Relaxed surfaces of Pd6Ge2Te (P-62c)

Miller indices refer to the conventional cell with roughly a = 6.9 Å, c = 7.0 Å. A slab's termination, or an adsorbate's site, needn't be the most stable one. Unless it was free, the lattice is the bulk crystal's, which may come from another functional.

A (10-12) slab (12 Ge, 36 Pd and 6 Te atoms), relaxed in r2SCAN+rVV10:
54
Lattice="6.8627 0 0 0 13.8011 0 0 0 23.2628" pbc="T T F"
Te 0.441 11.352 7.568
Pd 1.839 1.061 7.738
Te 6.858 6.363 7.849
Pd 1.296 3.992 7.853
Pd 4.767 11.009 7.933
Pd 2.562 6.627 8.379
Ge 3.535 13.155 8.393
Pd 6.032 13.503 8.362
Ge 6.655 2.075 8.482
Ge 3.58 8.881 8.525
Pd 0.602 8.856 8.709
Pd 4.188 1.94 8.754
Ge 3.38 4.361 9.04
Pd 2.401 11.02 9.347
Pd 5.793 4.253 9.351
Pd 5.01 6.941 9.755
Pd 1.389 13.551 10.083
Pd 1.754 2.716 10.232
Pd 5.249 9.75 10.249
Pd 1.088 5.651 10.483
Pd 4.626 12.467 10.584
Pd 2.459 8.28 10.683
Pd 6.002 1.274 10.834
Ge 6.819 8.081 11.243
Te 3.415 0.982 11.37
Pd 4.194 3.563 11.631
Ge 6.747 3.563 11.631
Pd 0.775 10.464 11.631
Ge 3.311 10.464 11.631
Te 3.415 6.145 11.893
Ge 6.819 12.847 12.02
Pd 6.002 5.853 12.429
Pd 2.459 12.648 12.58
Pd 4.626 8.461 12.679
Pd 1.088 1.476 12.78
Pd 1.754 4.41 13.031
Pd 5.249 11.178 13.014
Pd 1.389 7.377 13.18
Pd 5.01 0.186 13.507
Pd 5.793 2.874 13.912
Pd 2.401 9.908 13.916
Ge 3.38 2.766 14.223
Pd 4.188 5.187 14.509
Pd 0.602 12.072 14.554
Ge 3.58 12.047 14.738
Ge 6.655 5.052 14.781
Pd 2.562 0.5 14.884
Pd 6.032 7.425 14.901
Ge 3.535 7.773 14.87
Pd 4.767 9.919 15.33
Te 6.858 0.763 15.414
Pd 1.296 3.135 15.41
Pd 1.839 6.066 15.525
Te 0.441 9.576 15.695

A (10-12) slab with H added as an adsorbate (12 Ge, 1 H, 36 Pd and 6 Te atoms), relaxed in r2SCAN+rVV10 with the first 33 atoms held:
55
Lattice="6.8627 0 0 0 13.8011 0 0 0 23.2628" pbc="T T F"
Te 0.441 11.352 6.318
Pd 1.839 1.061 6.488
Pd 1.296 3.992 6.603
Te 6.858 6.363 6.599
Pd 4.767 11.009 6.683
Pd 2.562 6.627 7.129
Ge 3.535 13.155 7.143
Pd 6.032 13.503 7.112
Ge 6.655 2.075 7.232
Ge 3.58 8.881 7.275
Pd 4.188 1.94 7.504
Pd 0.602 8.856 7.459
Ge 3.38 4.361 7.79
Pd 5.793 4.253 8.101
Pd 2.401 11.02 8.097
Pd 5.01 6.941 8.505
Pd 1.389 13.551 8.833
Pd 1.754 2.716 8.982
Pd 5.249 9.75 8.999
Pd 1.088 5.651 9.233
Pd 4.626 12.467 9.334
Pd 2.459 8.28 9.433
Pd 6.002 1.274 9.584
Ge 6.819 8.081 9.993
Te 3.415 0.982 10.12
Pd 4.194 3.563 10.381
Ge 6.747 3.563 10.381
Pd 0.775 10.464 10.381
Ge 3.311 10.464 10.381
Te 3.415 6.145 10.643
Ge 6.819 12.847 10.77
Pd 6.002 5.853 11.179
Pd 2.459 12.648 11.33
Pd 4.63 8.469 11.427
Pd 1.118 1.477 11.533
Pd 1.756 4.39 11.729
Pd 5.245 11.191 11.759
Pd 1.397 7.414 11.929
Pd 5.037 0.225 12.277
Pd 5.903 2.908 12.671
Pd 2.405 9.956 12.665
Ge 3.477 2.63 12.853
Pd 0.576 12.118 13.301
Pd 4.152 5.068 13.384
Ge 3.635 12.068 13.507
Pd 2.574 0.48 13.649
Ge 6.638 5.059 13.594
Pd 6.03 7.424 13.642
Ge 3.532 7.788 13.591
Pd 4.771 9.915 14.069
Te 0.054 0.846 14.193
Pd 1.513 3.237 14.191
Pd 1.809 6.125 14.292
Te 0.442 9.592 14.424
H 2.712 4.664 14.626

A (10-12) slab with H added as an adsorbate (12 Ge, 1 H, 36 Pd and 6 Te atoms), relaxed in r2SCAN+rVV10 with the first 33 atoms held:
55
Lattice="6.8627 0 0 0 13.8011 0 0 0 23.2628" pbc="T T F"
Te 0.441 11.352 6.318
Pd 1.839 1.061 6.488
Pd 1.296 3.992 6.603
Te 6.858 6.363 6.599
Pd 4.767 11.009 6.683
Pd 2.562 6.627 7.129
Ge 3.535 13.155 7.143
Pd 6.032 13.503 7.112
Ge 6.655 2.075 7.232
Ge 3.58 8.881 7.275
Pd 4.188 1.94 7.504
Pd 0.602 8.856 7.459
Ge 3.38 4.361 7.79
Pd 5.793 4.253 8.101
Pd 2.401 11.02 8.097
Pd 5.01 6.941 8.505
Pd 1.389 13.551 8.833
Pd 1.754 2.716 8.982
Pd 5.249 9.75 8.999
Pd 1.088 5.651 9.233
Pd 4.626 12.467 9.334
Pd 2.459 8.28 9.433
Pd 6.002 1.274 9.584
Ge 6.819 8.081 9.993
Te 3.415 0.982 10.12
Pd 4.194 3.563 10.381
Ge 6.747 3.563 10.381
Pd 0.775 10.464 10.381
Ge 3.311 10.464 10.381
Te 3.415 6.145 10.643
Ge 6.819 12.847 10.77
Pd 6.002 5.853 11.179
Pd 2.459 12.648 11.33
Pd 4.622 8.463 11.428
Pd 1.122 1.505 11.544
Pd 1.757 4.385 11.755
Pd 5.251 11.174 11.768
Pd 1.405 7.382 11.958
Pd 5.01 0.193 12.26
Pd 5.823 2.872 12.652
Pd 2.378 9.937 12.653
Ge 3.385 2.705 12.924
Pd 4.181 5.154 13.264
Pd 0.586 12.116 13.291
Ge 3.603 12.051 13.497
Ge 6.627 5.043 13.552
Pd 6.031 7.426 13.64
Ge 3.5 7.742 13.587
Pd 2.558 0.485 13.652
Pd 4.721 9.884 14.069
Te 0.002 0.805 14.182
Pd 1.353 3.179 14.24
Pd 1.835 5.997 14.299
Te 0.4 9.626 14.413
H 2.211 4.486 15.061

A (10-12) slab with H added as an adsorbate (12 Ge, 1 H, 36 Pd and 6 Te atoms), relaxed in r2SCAN+rVV10 with the first 33 atoms held:
55
Lattice="6.8627 0 0 0 13.8011 0 0 0 23.2628" pbc="T T F"
Te 0.441 11.352 6.318
Pd 1.839 1.061 6.488
Pd 1.296 3.992 6.603
Te 6.858 6.363 6.599
Pd 4.767 11.009 6.683
Pd 2.562 6.627 7.129
Ge 3.535 13.155 7.143
Pd 6.032 13.503 7.112
Ge 6.655 2.075 7.232
Ge 3.58 8.881 7.275
Pd 4.188 1.94 7.504
Pd 0.602 8.856 7.459
Ge 3.38 4.361 7.79
Pd 5.793 4.253 8.101
Pd 2.401 11.02 8.097
Pd 5.01 6.941 8.505
Pd 1.389 13.551 8.833
Pd 1.754 2.716 8.982
Pd 5.249 9.75 8.999
Pd 1.088 5.651 9.233
Pd 4.626 12.467 9.334
Pd 2.459 8.28 9.433
Pd 6.002 1.274 9.584
Ge 6.819 8.081 9.993
Te 3.415 0.982 10.12
Pd 4.194 3.563 10.381
Ge 6.747 3.563 10.381
Pd 0.775 10.464 10.381
Ge 3.311 10.464 10.381
Te 3.415 6.145 10.643
Ge 6.819 12.847 10.77
Pd 6.002 5.853 11.179
Pd 2.459 12.648 11.33
Pd 4.621 8.455 11.427
Pd 1.095 1.407 11.571
Pd 1.746 4.415 11.775
Pd 5.237 11.173 11.756
Pd 1.393 7.393 11.935
Pd 5.052 0.172 12.232
Pd 5.815 2.881 12.655
Pd 2.408 9.935 12.677
Ge 3.394 2.772 12.956
Pd 4.198 5.18 13.26
Pd 0.564 12.082 13.265
Ge 6.666 5.063 13.53
Ge 3.604 12.073 13.525
Ge 3.539 7.785 13.621
Pd 2.636 0.507 13.703
Pd 6.032 7.435 13.652
Te 0.017 0.772 14.145
Pd 4.778 9.933 14.077
Pd 1.321 3.152 14.162
Pd 1.853 6.072 14.274
Te 0.447 9.595 14.429
H 3.374 0.518 15.102

A (10-12) slab (12 Ge, 36 Pd and 6 Te atoms), relaxed in HSE06+D4 with the first 33 atoms held:
54
Lattice="6.8627 0 0 0 13.8011 0 0 0 23.2628" pbc="T T F"
Te 0.441 11.352 6.318
Pd 1.839 1.061 6.488
Pd 1.296 3.992 6.603
Te 6.858 6.363 6.599
Pd 4.767 11.009 6.683
Pd 2.562 6.627 7.129
Ge 3.535 13.155 7.143
Pd 6.032 13.503 7.112
Ge 6.655 2.075 7.232
Ge 3.58 8.881 7.275
Pd 4.188 1.94 7.504
Pd 0.602 8.856 7.459
Ge 3.38 4.361 7.79
Pd 5.793 4.253 8.101
Pd 2.401 11.02 8.097
Pd 5.01 6.941 8.505
Pd 1.389 13.551 8.833
Pd 1.754 2.716 8.982
Pd 5.249 9.75 8.999
Pd 1.088 5.651 9.233
Pd 4.626 12.467 9.334
Pd 2.459 8.28 9.433
Pd 6.002 1.274 9.584
Ge 6.819 8.081 9.993
Te 3.415 0.982 10.12
Pd 4.194 3.563 10.381
Ge 6.747 3.563 10.381
Pd 0.775 10.464 10.381
Ge 3.311 10.464 10.381
Te 3.415 6.145 10.643
Ge 6.819 12.847 10.77
Pd 6.002 5.853 11.179
Pd 2.459 12.648 11.33
Pd 4.632 8.428 11.399
Pd 1.137 1.476 11.504
Pd 1.76 4.398 11.74
Pd 5.264 11.139 11.766
Pd 1.389 7.351 11.92
Pd 4.989 0.155 12.177
Pd 5.791 2.823 12.609
Pd 2.416 9.871 12.602
Ge 3.37 2.707 12.896
Pd 4.177 5.122 13.209
Pd 0.605 12.032 13.286
Ge 6.665 4.998 13.443
Ge 3.589 11.993 13.429
Pd 2.587 0.449 13.632
Pd 5.976 7.34 13.647
Ge 3.514 7.701 13.553
Te 0.009 0.72 14.007
Pd 1.305 3.092 14.115
Pd 4.723 9.858 14.08
Te 0.402 9.494 14.224
Pd 1.813 6.026 14.273

A (10-12) slab with H added as an adsorbate (12 Ge, 1 H, 36 Pd and 6 Te atoms), relaxed in HSE06+D4 with the first 33 atoms held:
55
Lattice="6.8627 0 0 0 13.8011 0 0 0 23.2628" pbc="T T F"
Te 0.441 11.352 6.318
Pd 1.839 1.061 6.488
Pd 1.296 3.992 6.603
Te 6.858 6.363 6.599
Pd 4.767 11.009 6.683
Pd 2.562 6.627 7.129
Ge 3.535 13.155 7.143
Pd 6.032 13.503 7.112
Ge 6.655 2.075 7.232
Ge 3.58 8.881 7.275
Pd 4.188 1.94 7.504
Pd 0.602 8.856 7.459
Ge 3.38 4.361 7.79
Pd 5.793 4.253 8.101
Pd 2.401 11.02 8.097
Pd 5.01 6.941 8.505
Pd 1.389 13.551 8.833
Pd 1.754 2.716 8.982
Pd 5.249 9.75 8.999
Pd 1.088 5.651 9.233
Pd 4.626 12.467 9.334
Pd 2.459 8.28 9.433
Pd 6.002 1.274 9.584
Ge 6.819 8.081 9.993
Te 3.415 0.982 10.12
Pd 4.194 3.563 10.381
Ge 6.747 3.563 10.381
Pd 0.775 10.464 10.381
Ge 3.311 10.464 10.381
Te 3.415 6.145 10.643
Ge 6.819 12.847 10.77
Pd 6.002 5.853 11.179
Pd 2.459 12.648 11.33
Pd 4.632 8.442 11.394
Pd 1.156 1.486 11.511
Pd 1.757 4.397 11.701
Pd 5.263 11.154 11.751
Pd 1.39 7.415 11.92
Pd 5.019 0.201 12.216
Pd 5.892 2.873 12.631
Pd 2.433 9.938 12.62
Ge 3.466 2.591 12.799
Pd 4.142 5.037 13.331
Pd 0.568 12.097 13.293
Ge 3.661 12.039 13.44
Ge 6.662 5.027 13.494
Ge 3.516 7.745 13.531
Pd 2.591 0.442 13.647
Pd 5.971 7.358 13.64
Te 0.059 0.815 14.058
Pd 1.515 3.205 14.149
Pd 4.749 9.884 14.08
Te 0.417 9.51 14.209
Pd 1.793 6.105 14.287
H 2.707 4.634 14.508
